Relaxed structures: P-3m1 MgCl2(0001) on P63/mmc BN(0001)

4 cells of MgCl2(0001) on 9 of BN(0001), with [2-1-10] along [11-20]; the film is strained by +3.8% and +3.8% in the plane and −2.4% along its normal. The learned potential PET-MAD placed the film on the substrate, for up to three pairs of terminations. DFT then relaxed up to 6 Å on each side of the interface, with the rest of the substrate held and the rest of the film rigid, and the same atoms of each slab alone.

The interface (54 B, 32 Cl, 16 Mg and 54 N atoms), relaxed in r2SCAN+rVV10:
156
Lattice="7.5069 0 0 -3.7534 6.5011 0 0 0 53.76" pbc="T T F"
N 1.268 0.723 7.057
N 3.77 0.723 7.057
N 6.272 0.723 7.057
B 0.017 1.445 7.058
B 2.519 1.445 7.058
B 5.021 1.445 7.058
N 0.016 2.89 7.057
N 2.519 2.89 7.057
N 5.021 2.89 7.057
B -1.234 3.612 7.058
B 1.268 3.612 7.058
B 3.77 3.612 7.058
N -1.235 5.057 7.057
N 1.268 5.057 7.057
N 3.77 5.057 7.057
B -2.486 5.779 7.058
B 0.017 5.779 7.058
B 2.519 5.779 7.058
B 1.242 0.713 10.381
B 3.744 0.713 10.381
B 6.246 0.713 10.381
N -0.01 1.436 10.381
N 2.493 1.436 10.381
N 4.995 1.436 10.381
B -0.01 2.88 10.381
B 2.493 2.88 10.381
B 4.995 2.88 10.381
N -1.261 3.603 10.381
N 1.241 3.603 10.381
N 3.744 3.603 10.381
B -1.261 5.047 10.381
B 1.242 5.047 10.381
B 3.744 5.047 10.381
N -2.512 5.77 10.381
N -0.01 5.77 10.381
N 2.492 5.77 10.381
N 1.251 0.722 13.749
N 3.753 0.722 13.749
N 6.256 0.722 13.749
B 0 1.445 13.749
B 2.502 1.445 13.749
B 5.005 1.445 13.749
N 0 2.889 13.749
N 2.502 2.889 13.749
N 5.005 2.889 13.749
B -1.251 3.612 13.749
B 1.251 3.612 13.749
B 3.753 3.612 13.749
N -1.251 5.056 13.749
N 1.251 5.056 13.749
N 3.753 5.056 13.749
B -2.502 5.779 13.749
B 0 5.779 13.749
B 2.502 5.779 13.749
B 1.251 0.722 16.985
B 3.753 0.722 16.985
B 6.256 0.722 16.985
N 0 1.445 16.985
N 2.502 1.445 16.985
N 5.005 1.445 16.985
B 0 2.889 16.985
B 2.502 2.889 16.985
B 5.005 2.889 16.985
N -1.251 3.612 16.985
N 1.251 3.612 16.985
N 3.753 3.612 16.985
B -1.251 5.056 16.985
B 1.251 5.056 16.985
B 3.753 5.056 16.985
N -2.502 5.779 16.985
N 0 5.779 16.985
N 2.502 5.779 16.985
N 1.243 0.733 20.311
N 3.745 0.733 20.31
N 6.247 0.733 20.31
B -0.008 1.455 20.311
B 2.494 1.456 20.311
B 4.996 1.455 20.311
N -0.008 2.9 20.312
N 2.494 2.901 20.311
N 4.996 2.9 20.31
B -1.26 3.622 20.311
B 1.242 3.623 20.312
B 3.745 3.623 20.311
N -1.26 5.067 20.311
N 1.242 5.067 20.312
N 3.745 5.067 20.311
B -2.511 5.79 20.311
B -0.009 5.79 20.311
B 2.494 5.79 20.311
B 1.223 0.747 23.629
B 3.725 0.747 23.603
B 6.226 0.747 23.613
N -0.029 1.469 23.63
N 2.474 1.469 23.612
N 4.976 1.469 23.586
B -0.029 2.914 23.629
B 2.474 2.914 23.618
B 4.976 2.913 23.603
N -1.28 3.636 23.622
N 1.223 3.636 23.638
N 3.725 3.636 23.611
B -1.28 5.081 23.628
B 1.222 5.081 23.628
B 3.724 5.08 23.628
N -2.531 5.803 23.64
N -0.029 5.804 23.621
N 2.473 5.803 23.629
Cl 1.514 1.325 26.962
Cl 5.268 1.323 26.964
Cl -0.359 4.572 26.961
Cl 3.389 4.574 26.963
Mg -0.361 2.406 28.285
Mg 3.391 2.407 28.285
Mg -2.238 5.657 28.276
Mg 1.515 5.657 28.285
Cl 3.391 0.238 29.602
Cl 7.146 0.239 29.603
Cl 1.515 3.49 29.607
Cl 5.269 3.491 29.601
Cl 1.514 1.315 32.66
Cl 5.267 1.315 32.66
Cl -0.363 4.565 32.66
Cl 3.39 4.565 32.66
Mg -0.363 2.398 33.974
Mg 3.39 2.398 33.974
Mg -2.24 5.649 33.974
Mg 1.514 5.649 33.974
Cl 3.39 0.231 35.288
Cl 7.143 0.231 35.288
Cl 1.513 3.482 35.288
Cl 5.267 3.482 35.288
Cl 1.514 1.315 38.365
Cl 5.267 1.315 38.365
Cl -0.363 4.565 38.365
Cl 3.39 4.565 38.365
Mg -0.363 2.398 39.679
Mg 3.39 2.398 39.679
Mg -2.24 5.649 39.679
Mg 1.514 5.649 39.679
Cl 3.39 0.231 40.993
Cl 7.143 0.231 40.993
Cl 1.513 3.482 40.993
Cl 5.267 3.482 40.993
Cl 1.506 1.31 44.072
Cl 5.26 1.31 44.072
Cl -0.37 4.561 44.072
Cl 3.383 4.561 44.072
Mg -0.373 2.393 45.386
Mg 3.381 2.393 45.386
Mg -2.249 5.643 45.386
Mg 1.504 5.643 45.386
Cl 3.384 0.228 46.711
Cl 7.138 0.228 46.711
Cl 1.507 3.478 46.711
Cl 5.261 3.478 46.711

The strained slab of P-3m1 MgCl2(0001) alone (32 Cl and 16 Mg atoms), relaxed in r2SCAN+rVV10:
48
Lattice="7.5069 0 0 -3.7534 6.5011 0 0 0 33.6" pbc="T T F"
Cl 1.503 1.311 6.919
Cl 5.256 1.311 6.919
Cl -0.374 4.562 6.919
Cl 3.38 4.562 6.919
Mg -0.374 2.396 8.243
Mg 3.379 2.396 8.243
Mg -2.251 5.647 8.243
Mg 1.502 5.647 8.243
Cl 3.38 0.227 9.556
Cl 7.134 0.227 9.556
Cl 1.503 3.478 9.556
Cl 5.257 3.478 9.556
Cl 1.509 1.309 12.63
Cl 5.263 1.309 12.63
Cl -0.368 4.559 12.63
Cl 3.386 4.559 12.63
Mg -0.368 2.392 13.944
Mg 3.386 2.392 13.944
Mg -2.244 5.643 13.944
Mg 1.509 5.643 13.944
Cl 3.385 0.225 15.258
Cl 7.139 0.225 15.258
Cl 1.509 3.476 15.258
Cl 5.262 3.476 15.258
Cl 1.509 1.309 18.335
Cl 5.263 1.309 18.335
Cl -0.368 4.559 18.335
Cl 3.386 4.559 18.335
Mg -0.368 2.392 19.649
Mg 3.386 2.392 19.649
Mg -2.244 5.643 19.649
Mg 1.509 5.643 19.649
Cl 3.385 0.225 20.963
Cl 7.139 0.225 20.963
Cl 1.509 3.476 20.963
Cl 5.262 3.476 20.963
Cl 1.502 1.304 24.042
Cl 5.255 1.304 24.042
Cl -0.375 4.555 24.042
Cl 3.378 4.555 24.042
Mg -0.377 2.387 25.356
Mg 3.376 2.387 25.356
Mg -2.254 5.638 25.356
Mg 1.499 5.638 25.356
Cl 3.38 0.222 26.681
Cl 7.133 0.222 26.681
Cl 1.503 3.473 26.681
Cl 5.256 3.473 26.681
